Relaxed structures: R-3m CuGaO2(01-12) on F-43m AgI(110)

5 cells of CuGaO2(01-12) on 3 of AgI(110), with [20-2-1] along [001]; the film is strained by +4.2% and −2.4% in the plane and −0.3% along its normal. The learned potential PET-MAD placed the film on the substrate, for up to three pairs of terminations. DFT then relaxed up to 6 Å on each side of the interface, with the rest of the substrate held and the rest of the film rigid, and the same atoms of each slab alone.

The interface (24 Ag, 45 Cu, 45 Ga, 24 I and 90 O atoms), relaxed in r2SCAN+rVV10:
228
Lattice="0 6.5123 0 -13.8147 0 0 0 0 51.84" pbc="T T F"
I -9.605 1.716 6.566
I -5 1.716 6.566
I -0.395 1.716 6.566
Ag -11.945 2.559 7.896
Ag -7.34 2.559 7.896
Ag -2.736 2.559 7.896
Ag -13.541 0.201 8.792
Ag -8.937 0.201 8.792
Ag -4.332 0.201 8.792
I -11.331 5.031 9.073
I -6.726 5.031 9.073
I -2.121 5.031 9.073
I -9.21 1.628 11.272
I -4.605 1.628 11.272
I 0 1.628 11.272
Ag -11.512 3.256 11.272
Ag -6.907 3.256 11.272
Ag -2.302 3.256 11.272
Ag -9.21 0 13.574
Ag -4.605 0 13.574
Ag 0 0 13.574
I -11.512 4.884 13.574
I -6.907 4.884 13.574
I -2.302 4.884 13.574
I -9.21 1.628 15.877
I -4.605 1.628 15.877
I 0 1.628 15.877
Ag -11.512 3.256 15.877
Ag -6.907 3.256 15.877
Ag -2.302 3.256 15.877
Ag -9.21 0 18.179
Ag -4.605 0 18.179
Ag 0 0 18.179
I -11.512 4.884 18.179
I -6.907 4.884 18.179
I -2.302 4.884 18.179
Ag -6.839 2.578 19.773
I -13.68 1.993 20.229
Ag -2.425 3.219 20.494
I -9.273 1.463 20.597
I -4.469 1.325 20.656
Ag -11.207 3.515 20.797
I -6.837 4.063 22.323
Ag -9.315 5.197 22.269
I -12.021 5.756 22.339
Ag -1.205 1.418 22.574
I -1.995 5.107 22.57
Ag -4.769 5.81 22.807
O -1.807 2.283 24.642
O -4.558 1.002 24.657
O -12.851 3.538 24.713
O -9.967 4.892 24.716
O -7.289 6.271 24.69
Ga -11.867 5.138 25.131
Ga -0.846 3.892 25.194
Cu -0.937 0.757 25.269
Ga -6.373 1.289 25.285
Cu -11.994 2.019 25.265
Ga -3.621 2.552 25.281
Cu -9.165 3.371 25.317
Cu -6.408 4.711 25.251
Cu -3.763 5.946 25.319
Ga -9.094 6.471 25.302
O -11.065 0.469 25.663
O -8.329 1.793 25.721
O -5.572 3.085 25.693
O -2.866 4.352 25.717
O -0.075 5.685 25.667
O -0.731 3.542 27.113
O -11.765 4.861 27.085
O -6.232 0.957 27.173
O -3.481 2.224 27.162
O -8.991 6.171 27.187
Ga -10.922 0.07 27.61
Cu -13.668 2.011 27.639
Ga -5.381 2.682 27.647
Cu -10.909 3.325 27.64
Ga -2.607 3.968 27.635
Ga -13.656 5.268 27.598
Cu -2.619 0.692 27.681
Ga -8.153 1.391 27.655
Cu -8.126 4.633 27.692
Cu -5.377 5.916 27.662
O -12.806 0.474 28.156
O -10.048 1.788 28.17
O -7.27 3.088 28.176
O -4.511 4.379 28.17
O -1.743 5.675 28.164
O -2.412 3.528 29.543
O -13.461 4.831 29.526
O -10.705 6.135 29.533
O -7.936 0.931 29.552
O -5.173 2.229 29.551
Ga -12.598 0.038 30.073
Cu -4.31 0.689 30.074
Ga -9.835 1.341 30.073
Cu -1.547 1.992 30.074
Ga -7.072 2.643 30.073
Cu -12.599 3.294 30.074
Ga -4.309 3.946 30.073
Cu -9.836 4.596 30.074
Ga -1.546 5.248 30.073
Cu -7.073 5.899 30.074
O -0.69 0.454 30.609
O -11.742 1.757 30.609
O -8.979 3.059 30.609
O -6.216 4.362 30.609
O -3.453 5.664 30.609
O -9.651 0.911 31.986
O -6.888 2.214 31.986
O -4.125 3.516 31.986
O -1.362 4.819 31.986
O -12.414 6.121 31.986
Ga -0.504 0.026 32.522
Cu -6.03 0.677 32.523
Ga -11.555 1.329 32.522
Cu -3.267 1.979 32.523
Ga -8.793 2.631 32.522
Cu -0.504 3.282 32.523
Ga -6.03 3.934 32.522
Cu -11.556 4.584 32.523
Ga -3.267 5.236 32.522
Cu -8.793 5.887 32.523
O -2.41 0.442 33.058
O -13.462 1.745 33.058
O -10.699 3.047 33.058
O -7.936 4.349 33.058
O -5.173 5.652 33.058
O -11.371 0.899 34.435
O -8.608 2.202 34.435
O -5.846 3.504 34.435
O -3.083 4.807 34.435
O -0.32 6.109 34.435
Ga -2.224 0.014 34.971
Cu -7.751 0.665 34.971
Ga -13.276 1.316 34.971
Cu -4.988 1.967 34.971
Ga -10.513 2.619 34.971
Cu -2.225 3.27 34.971
Ga -7.75 3.921 34.971
Cu -13.277 4.572 34.971
Ga -4.987 5.224 34.971
Cu -10.514 5.875 34.971
O -4.131 0.43 35.507
O -1.368 1.732 35.507
O -12.419 3.035 35.507
O -9.656 4.337 35.507
O -6.894 5.64 35.507
O -13.092 0.887 36.884
O -10.329 2.19 36.884
O -7.566 3.492 36.884
O -4.803 4.795 36.884
O -2.04 6.097 36.884
Ga -3.944 0.002 37.419
Cu -9.471 0.652 37.42
Ga -1.181 1.304 37.419
Cu -6.708 1.955 37.42
Ga -12.233 2.607 37.419
Cu -3.945 3.257 37.42
Ga -9.47 3.909 37.419
Cu -1.182 4.56 37.42
Ga -6.707 5.212 37.419
Cu -12.234 5.862 37.42
O -5.851 0.418 37.956
O -3.088 1.72 37.956
O -0.325 3.023 37.956
O -11.377 4.325 37.956
O -8.614 5.628 37.956
O -0.998 0.875 39.333
O -12.049 2.177 39.333
O -9.286 3.48 39.333
O -6.523 4.782 39.333
O -3.76 6.085 39.333
Cu -11.191 0.64 39.869
Ga -2.902 1.292 39.868
Cu -8.428 1.943 39.869
Ga -0.139 2.594 39.868
Cu -5.665 3.245 39.869
Ga -11.191 3.897 39.868
Cu -2.903 4.548 39.869
Ga -8.428 5.199 39.868
Cu -0.14 5.85 39.869
Ga -5.665 6.502 39.868
O -7.571 0.406 40.404
O -4.808 1.708 40.404
O -2.046 3.01 40.404
O -13.097 4.313 40.404
O -10.334 5.615 40.404
O -2.702 0.855 41.772
O -13.754 2.157 41.772
O -10.991 3.46 41.772
O -8.228 4.762 41.772
O -5.465 6.065 41.772
Cu -12.886 0.619 42.254
Ga -4.594 1.248 42.325
Cu -10.123 1.921 42.254
Ga -1.831 2.55 42.325
Cu -7.36 3.224 42.254
Ga -12.882 3.853 42.325
Cu -4.598 4.526 42.254
Ga -10.119 5.155 42.325
Cu -1.834 5.829 42.254
Ga -7.357 6.458 42.325
O -9.265 0.383 42.773
O -6.502 1.685 42.773
O -3.739 2.988 42.773
O -0.976 4.29 42.773
O -12.028 5.593 42.773
O -4.4 0.889 44.274
O -1.637 2.192 44.274
O -12.689 3.494 44.274
O -9.926 4.797 44.274
O -7.163 6.099 44.274
Ga -9.201 0.136 44.675
Cu -0.773 0.602 44.682
Ga -6.438 1.438 44.675
Cu -11.824 1.905 44.682
Ga -3.675 2.741 44.675
Cu -9.061 3.207 44.682
Ga -0.912 4.043 44.675
Cu -6.298 4.51 44.682
Ga -11.964 5.346 44.675
Cu -3.535 5.812 44.682
O -11.005 0.353 45.271
O -8.242 1.656 45.271
O -5.479 2.958 45.271
O -2.717 4.261 45.271
O -13.768 5.563 45.271

The strained slab of R-3m CuGaO2(01-12) alone (45 Cu, 45 Ga and 90 O atoms), relaxed in r2SCAN+rVV10:
180
Lattice="0 6.5123 0 -13.8147 0 0 0 0 34.56" pbc="T T F"
O -4.496 0.972 6.989
O -1.733 2.273 6.989
O -12.785 3.576 6.989
O -10.022 4.879 6.989
O -7.259 6.181 6.989
Cu -0.913 0.723 7.573
Ga -6.303 1.192 7.578
Cu -11.966 2.026 7.573
Ga -3.54 2.494 7.578
Cu -9.202 3.329 7.573
Ga -0.777 3.796 7.577
Cu -6.439 4.631 7.573
Ga -11.829 5.099 7.578
Cu -3.677 5.934 7.573
Ga -9.066 6.401 7.578
O -11.105 0.436 7.976
O -8.342 1.738 7.976
O -5.579 3.041 7.976
O -2.816 4.343 7.976
O -0.053 5.645 7.976
O -6.235 0.939 9.476
O -3.472 2.241 9.476
O -0.71 3.544 9.476
O -11.761 4.846 9.476
O -8.998 6.149 9.476
Ga -10.907 0.073 9.931
Ga -8.144 1.375 9.931
Ga -5.381 2.678 9.931
Ga -2.619 3.98 9.931
Ga -13.67 5.282 9.931
Cu -2.612 0.707 10
Cu -13.664 2.009 9.999
Cu -10.901 3.311 10
Cu -8.138 4.614 10
Cu -5.375 5.916 10
O -12.798 0.468 10.474
O -10.035 1.77 10.474
O -7.272 3.073 10.474
O -4.509 4.375 10.474
O -1.746 5.678 10.474
O -7.934 0.921 11.85
O -5.171 2.224 11.85
O -2.408 3.526 11.85
O -13.46 4.829 11.85
O -10.697 6.131 11.85
Ga -12.594 0.03 12.383
Cu -4.306 0.681 12.384
Ga -9.831 1.333 12.383
Cu -1.543 1.984 12.384
Ga -7.068 2.635 12.383
Cu -12.594 3.286 12.384
Ga -4.305 3.938 12.383
Cu -9.832 4.588 12.384
Ga -1.542 5.24 12.383
Cu -7.068 5.891 12.384
O -0.685 0.446 12.919
O -11.737 1.749 12.919
O -8.974 3.051 12.919
O -6.211 4.354 12.919
O -3.448 5.656 12.919
O -9.647 0.903 14.296
O -6.884 2.206 14.296
O -4.121 3.508 14.296
O -1.358 4.811 14.296
O -12.41 6.113 14.296
Ga -0.499 0.018 14.832
Cu -6.026 0.669 14.832
Ga -11.551 1.321 14.832
Cu -3.263 1.971 14.832
Ga -8.788 2.623 14.832
Cu -0.5 3.274 14.832
Ga -6.025 3.925 14.832
Cu -11.552 4.576 14.832
Ga -3.262 5.228 14.832
Cu -8.789 5.879 14.832
O -2.406 0.434 15.368
O -13.458 1.737 15.368
O -10.695 3.039 15.368
O -7.932 4.341 15.368
O -5.169 5.644 15.368
O -11.367 0.891 16.745
O -8.604 2.194 16.745
O -5.841 3.496 16.745
O -3.078 4.799 16.745
O -0.315 6.101 16.745
Ga -2.22 0.006 17.28
Cu -7.746 0.657 17.281
Ga -13.271 1.308 17.28
Cu -4.983 1.959 17.281
Ga -10.508 2.611 17.28
Cu -2.22 3.261 17.281
Ga -7.745 3.913 17.28
Cu -13.272 4.564 17.281
Ga -4.983 5.216 17.28
Cu -10.509 5.867 17.281
O -4.126 0.422 17.817
O -1.363 1.724 17.817
O -12.415 3.027 17.817
O -9.652 4.329 17.817
O -6.889 5.632 17.817
O -13.087 0.879 19.194
O -10.324 2.181 19.194
O -7.561 3.484 19.194
O -4.799 4.786 19.194
O -2.036 6.089 19.194
Cu -9.467 0.644 19.73
Ga -1.177 1.296 19.729
Cu -6.704 1.947 19.73
Ga -12.229 2.599 19.729
Cu -3.941 3.249 19.73
Ga -9.466 3.901 19.729
Cu -1.178 4.552 19.73
Ga -6.703 5.204 19.729
Cu -12.23 5.854 19.73
Ga -3.94 6.506 19.729
O -5.847 0.41 20.265
O -3.084 1.712 20.265
O -0.321 3.014 20.265
O -11.373 4.317 20.265
O -8.61 5.619 20.265
O -0.993 0.867 21.642
O -12.045 2.169 21.642
O -9.282 3.472 21.642
O -6.519 4.774 21.642
O -3.756 6.077 21.642
Cu -11.187 0.632 22.179
Ga -2.897 1.284 22.178
Cu -8.424 1.935 22.179
Ga -0.135 2.586 22.178
Cu -5.661 3.237 22.179
Ga -11.186 3.889 22.178
Cu -2.898 4.54 22.179
Ga -8.423 5.191 22.178
Cu -0.135 5.842 22.179
Ga -5.66 6.494 22.178
O -7.567 0.397 22.714
O -4.804 1.7 22.714
O -2.041 3.002 22.714
O -13.093 4.305 22.714
O -10.33 5.607 22.714
O -2.698 0.847 24.081
O -13.75 2.149 24.081
O -10.987 3.452 24.081
O -8.224 4.754 24.081
O -5.461 6.057 24.081
Cu -12.882 0.611 24.564
Ga -4.589 1.24 24.634
Cu -10.119 1.913 24.564
Ga -1.826 2.542 24.634
Cu -7.356 3.216 24.564
Ga -12.878 3.845 24.634
Cu -4.593 4.518 24.564
Ga -10.115 5.147 24.634
Cu -1.83 5.821 24.564
Ga -7.352 6.45 24.634
O -9.261 0.374 25.082
O -6.498 1.677 25.082
O -3.735 2.979 25.082
O -0.972 4.282 25.082
O -12.024 5.584 25.082
O -4.395 0.881 26.584
O -1.632 2.184 26.584
O -12.684 3.486 26.584
O -9.921 4.789 26.584
O -7.158 6.091 26.584
Ga -9.196 0.128 26.985
Cu -0.768 0.594 26.992
Ga -6.434 1.43 26.985
Cu -11.82 1.897 26.992
Ga -3.671 2.733 26.985
Cu -9.057 3.199 26.992
Ga -0.908 4.035 26.985
Cu -6.294 4.502 26.992
Ga -11.959 5.338 26.985
Cu -3.531 5.804 26.992
O -11.001 0.345 27.581
O -8.238 1.648 27.581
O -5.475 2.95 27.581
O -2.712 4.253 27.581
O -13.764 5.555 27.581
